Relaxed structures: P-3m1 HfS2(0001) on R-3m Bi2Te2S(0001)

4 cells of HfS2(0001) on 3 of Bi2Te2S(0001), with [2-1-10] along [10-10]; the film is strained by +1.6% and +1.6% in the plane and −0.9% along its normal. The learned potential PET-MAD placed the film on the substrate, for up to three pairs of terminations. DFT then relaxed up to 6 Å on each side of the interface, with the rest of the substrate held and the rest of the film rigid, and the same atoms of each slab alone.

The strained slab of P-3m1 HfS2(0001) alone (16 Hf and 32 S atoms), relaxed in r2SCAN+rVV10:
48
Lattice="0 7.3771 0 -6.3888 -3.6886 0 0 0 33.6" pbc="T T F"
S -4.398 -2.264 6.661
S -1.204 -0.42 6.66
S -4.398 1.425 6.661
S -1.204 3.27 6.662
Hf -5.462 -0.421 8.07
Hf -2.269 1.424 8.07
Hf -5.461 3.269 8.069
Hf -2.265 5.113 8.07
S -3.334 -0.419 9.477
S -0.14 1.426 9.476
S -3.334 3.271 9.476
S -0.14 5.114 9.476
S -4.397 -2.26 12.47
S -1.202 -0.416 12.47
S -4.397 1.429 12.47
S -1.202 3.273 12.47
Hf -5.462 -0.414 13.879
Hf -2.268 1.43 13.879
Hf -5.462 3.274 13.879
Hf -2.268 5.119 13.879
S -3.334 -0.414 15.287
S -0.14 1.43 15.287
S -3.334 3.275 15.287
S -0.14 5.119 15.287
S -4.397 -2.26 18.3
S -1.202 -0.416 18.3
S -4.397 1.429 18.3
S -1.202 3.273 18.3
Hf -5.462 -0.414 19.709
Hf -2.268 1.43 19.709
Hf -5.462 3.274 19.709
Hf -2.268 5.119 19.709
S -3.334 -0.414 21.117
S -0.14 1.43 21.117
S -3.334 3.275 21.117
S -0.14 5.119 21.117
S -4.397 -2.255 24.126
S -1.203 -0.411 24.126
S -4.397 1.434 24.126
S -1.203 3.278 24.126
Hf -5.464 -0.415 25.533
Hf -2.27 1.429 25.533
Hf -5.464 3.273 25.533
Hf -2.27 5.118 25.533
S -3.332 -0.409 26.94
S -0.138 1.435 26.94
S -3.332 3.279 26.94
S -0.138 5.123 26.94
